Relaxed surfaces of ZnP2 (P43212)

Miller indices refer to the conventional cell with roughly a = 5.1 Å, c = 18.5 Å. A slab's termination, or an adsorbate's site, needn't be the most stable one. Unless it was free, the lattice is the bulk crystal's, which may come from another functional.

A (001) slab (16 P and 8 Zn atoms), relaxed in r2SCAN:
24
Lattice="5.0588 0 0 0 5.0588 0 0 0 30.4938" pbc="T T F"
P 3.552 3.965 6.952
Zn 1.899 0.505 7.374
P 2.585 2.512 8.349
P 4.937 4.952 8.307
P 4.12 1.554 9.551
Zn 0.762 3.241 9.701
Zn 3.195 0.811 11.577
P 1.506 4.173 11.725
P 2.411 2.603 12.925
P 4.94 5.043 12.96
P 4.034 3.474 14.159
Zn 0.666 1.778 14.308
Zn 3.281 4.393 16.185
P 1.585 1.024 16.335
P 0.016 0.119 17.534
P 2.456 2.648 17.569
P 0.886 3.553 18.768
Zn 4.248 1.864 18.917
Zn 1.818 4.297 20.793
P 3.505 0.939 20.943
P 2.547 2.474 22.145
P 0.107 0.122 22.187
Zn 4.554 3.16 23.12
P 1.094 1.506 23.541

A (001) slab with CO added as an adsorbate (1 C, 1 O, 16 P and 8 Zn atoms), relaxed in r2SCAN with the first 18 atoms held:
26
Lattice="5.0588 0 0 0 5.0588 0 0 0 30.4938" pbc="T T F"
P 3.552 3.965 5.702
Zn 1.899 0.505 6.124
P 2.585 2.512 7.099
P 4.937 4.952 7.057
P 4.12 1.554 8.301
Zn 0.762 3.241 8.451
Zn 3.195 0.811 10.327
P 1.506 4.173 10.475
P 2.411 2.603 11.675
P 4.94 5.043 11.71
P 4.034 3.474 12.909
Zn 0.666 1.778 13.058
Zn 3.281 4.393 14.935
P 1.585 1.024 15.085
P 0.016 0.119 16.284
P 2.456 2.648 16.319
P 0.886 3.553 17.518
Zn 4.248 1.864 17.667
Zn 1.822 4.304 19.539
P 3.503 0.942 19.693
P 0.097 0.113 20.925
P 2.57 2.498 20.896
Zn 4.454 3.244 22.079
P 1.058 1.553 22.241
C 3.913 4.022 23.905
O 3.7 4.587 24.859

A (112) slab (64 P and 32 Zn atoms), relaxed in r2SCAN:
96
Lattice="7.1542 0 0 0 19.7694 0 0 0 26.0119" pbc="T T F"
P 3.685 13.719 6.836
P 7.076 13.733 7.036
P 0.005 3.898 7.297
P 3.205 19.696 7.333
P 3.659 3.874 7.437
P 5.344 5.002 7.531
Zn 1.859 14.894 7.535
P 4.005 9.934 7.55
P 1.69 7.314 7.858
Zn 1.055 0.351 7.982
P 5.296 14.528 8.021
Zn 6.198 10.188 8.159
Zn 2.875 11.902 8.189
Zn 5.398 16.794 8.215
Zn 4.285 1.757 8.298
P 0.465 12.021 8.303
P 6.707 2.061 8.385
Zn 1.819 5.025 8.408
P 3.408 8.287 8.809
P 0.113 18.051 8.805
P 3.571 18.123 8.762
P 0.004 8.176 8.945
P 1.859 16.761 8.897
Zn 5.248 6.826 9.036
Zn 5.327 13.94 10.342
P 0.001 12.448 10.4
P 0.087 2.53 10.499
P 3.598 2.48 10.52
P 1.83 3.828 10.526
P 3.485 12.453 10.475
P 6.714 18.525 10.919
P 0.426 8.615 11.037
Zn 1.853 15.717 11.044
Zn 4.326 18.669 10.976
Zn 2.81 8.764 11.08
P 5.286 5.889 11.272
P 1.749 13.404 11.362
Zn 5.41 3.56 11.606
Zn 6.406 10.556 11.638
Zn 0.746 0.615 11.728
P 4.013 10.69 11.698
P 3.134 0.756 11.765
P 0.024 16.769 12.114
P 3.528 6.824 12.248
P 7.04 6.798 12.185
P 5.421 15.413 12.184
P 3.682 16.718 12.165
Zn 1.717 5.289 12.359
Zn 1.717 12.714 13.653
P 3.682 1.286 13.847
P 5.421 2.591 13.828
P 3.528 11.179 13.764
P 7.04 11.206 13.827
P 0.024 1.235 13.898
P 3.134 17.248 14.247
P 4.013 7.314 14.313
Zn 0.746 17.389 14.283
Zn 6.406 7.448 14.374
Zn 5.41 14.443 14.405
P 1.749 4.6 14.65
P 5.286 12.115 14.74
Zn 2.81 9.24 14.932
Zn 1.853 2.286 14.968
P 0.426 9.389 14.975
Zn 4.326 19.105 15.036
P 6.714 19.249 15.093
P 3.485 5.55 15.537
P 1.83 14.176 15.486
P 0.087 15.474 15.513
P 3.598 15.524 15.492
P 0.001 5.556 15.612
Zn 5.327 4.063 15.67
Zn 5.248 11.177 16.976
P 1.859 1.243 17.115
P 0.004 9.828 17.067
P 3.408 9.717 17.203
P 0.113 19.722 17.207
P 3.571 19.65 17.25
Zn 1.819 12.979 17.604
P 6.707 15.943 17.627
P 0.465 5.983 17.709
Zn 4.285 16.246 17.714
Zn 5.398 1.209 17.797
Zn 2.875 6.101 17.823
Zn 6.198 7.816 17.853
P 5.296 3.476 17.991
Zn 1.055 17.653 18.03
P 1.69 10.69 18.154
Zn 1.859 3.11 18.477
P 4.005 8.069 18.461
P 5.344 13.002 18.481
P 3.659 14.13 18.575
P 0.005 14.106 18.715
P 3.205 18.077 18.679
P 7.076 4.271 18.976
P 3.685 4.285 19.176

A (111) slab (48 P and 24 Zn atoms), relaxed in r2SCAN:
72
Lattice="7.1542 0 0 3.5771 18.7735 0 0 0 24.2368" pbc="T T F"
P 3.926 13.183 7.334
P 5.222 9.821 7.424
P 3.565 6.257 7.457
P 1.782 7.436 7.533
P 7.223 6.354 7.645
Zn 6.251 13.098 7.698
P 6.983 10.966 8.046
P 6.769 2.24 8.093
P 3.677 11.05 8.335
Zn 5.32 7.619 8.374
Zn 8.867 9.676 8.422
Zn 4.639 2.811 8.697
Zn 7.766 4.275 8.754
P 3.1 4.579 8.797
P 3.594 14.791 8.821
P 7.123 14.928 8.944
Zn 8.989 16.338 8.981
Zn 5.364 18.282 9.448
P 5.338 15.971 9.605
P 3.691 0.816 9.837
P 7.159 0.94 9.822
P 9.031 18.328 10.2
Zn 6.478 11.554 10.288
P 4.103 11.568 10.413
P 5.388 6.682 10.655
Zn 2.841 13.507 10.66
P 7.648 13.577 10.654
P 3.661 5.37 10.809
P 1.756 8.842 10.798
P 7.154 5.359 10.854
Zn 1.839 6.617 11.633
P 3.502 9.837 11.618
P 7.16 9.859 11.722
P 3.151 1.731 11.82
Zn 0.736 1.922 11.867
Zn 5.33 15.966 12.041
Zn 5.329 8.445 12.196
Zn 4.313 3.716 12.37
P 6.729 3.907 12.416
P 7.161 14.553 12.516
P 3.503 14.573 12.618
Zn 8.992 17.794 12.604
P 0.083 0.269 13.427
P 3.576 0.279 13.382
P 8.912 15.57 13.438
P 7.647 10.834 13.584
Zn 2.84 10.905 13.576
P 5.387 17.73 13.582
P 4.105 12.843 13.824
P 1.878 6.083 14.037
Zn 6.479 12.858 13.95
P 3.583 4.697 14.415
P 7.269 4.822 14.398
P 5.338 8.44 14.633
Zn 5.365 6.129 14.789
Zn 1.835 8.073 15.257
P 7.122 9.482 15.294
P 6.676 1.06 15.44
P 3.593 9.621 15.415
Zn 4.189 1.362 15.483
Zn 1.061 2.828 15.54
Zn 8.868 14.735 15.814
P 3.677 13.36 15.902
Zn 5.318 16.793 15.863
P 3.191 3.398 16.144
P 6.984 13.446 16.193
Zn 6.252 11.315 16.539
P 7.222 18.056 16.589
P 8.936 16.975 16.703
P 5.221 14.591 16.813
P 3.564 18.157 16.781
P 3.927 11.229 16.903

A (110) slab (48 P and 24 Zn atoms), relaxed in r2SCAN:
72
Lattice="7.1542 0 0 0 18.4295 0 0 0 25.5481" pbc="T T F"
P 1.828 8.049 7.325
P 5.326 10.38 7.325
P 3.567 6.791 7.43
P 3.588 11.639 7.43
P 0.162 6.933 7.616
P 6.992 11.496 7.616
Zn 5.38 8.136 8.065
Zn 1.774 10.293 8.065
P 6.78 3.195 8.918
P 0.374 15.235 8.918
Zn 0.679 5.248 9.218
P 3.122 5.606 9.204
P 4.032 12.823 9.204
Zn 6.475 13.181 9.218
Zn 4.69 3.924 9.433
Zn 2.464 14.505 9.433
P 5.397 8.094 10.493
P 1.757 10.335 10.493
Zn 1.804 0.972 10.83
Zn 5.35 17.458 10.83
P 7.141 2.361 10.905
P 0.013 16.069 10.905
P 3.679 2.328 10.97
P 0.01 6.826 10.99
P 3.654 6.882 10.961
P 3.5 11.548 10.961
P 7.145 11.603 10.99
P 3.475 16.102 10.97
P 5.412 1.169 11.567
Zn 1.822 8.237 11.585
Zn 5.332 10.193 11.585
P 1.742 17.26 11.567
Zn 0.711 3.666 12.726
Zn 6.443 14.764 12.726
P 3.108 3.533 12.759
Zn 4.288 5.549 12.822
P 6.685 5.682 12.789
P 0.469 12.748 12.789
Zn 2.866 12.88 12.822
P 4.047 14.897 12.759
Zn 5.399 0.978 13.963
P 1.835 8.046 13.981
P 5.319 10.384 13.981
Zn 1.755 17.451 13.963
P 0.077 2.333 14.587
P 3.587 2.388 14.558
P 0.102 6.887 14.579
P 3.564 6.854 14.643
P 7.052 11.542 14.579
P 3.59 11.575 14.643
P 3.567 16.041 14.558
P 7.077 16.096 14.587
Zn 5.381 8.243 14.718
Zn 1.773 10.186 14.718
P 1.82 1.121 15.055
P 5.335 17.309 15.055
Zn 1.113 5.29 16.115
Zn 6.041 13.139 16.115
P 6.699 3.608 16.344
Zn 4.257 3.966 16.33
Zn 2.898 14.463 16.33
P 0.455 14.821 16.344
P 3.203 6.02 16.63
P 3.951 12.409 16.63
Zn 1.803 1.079 17.483
Zn 5.351 17.351 17.483
P 3.739 2.282 17.932
P 3.415 16.148 17.932
P 7.144 2.424 18.118
P 0.011 16.005 18.118
P 5.405 1.166 18.223
P 1.749 17.264 18.223
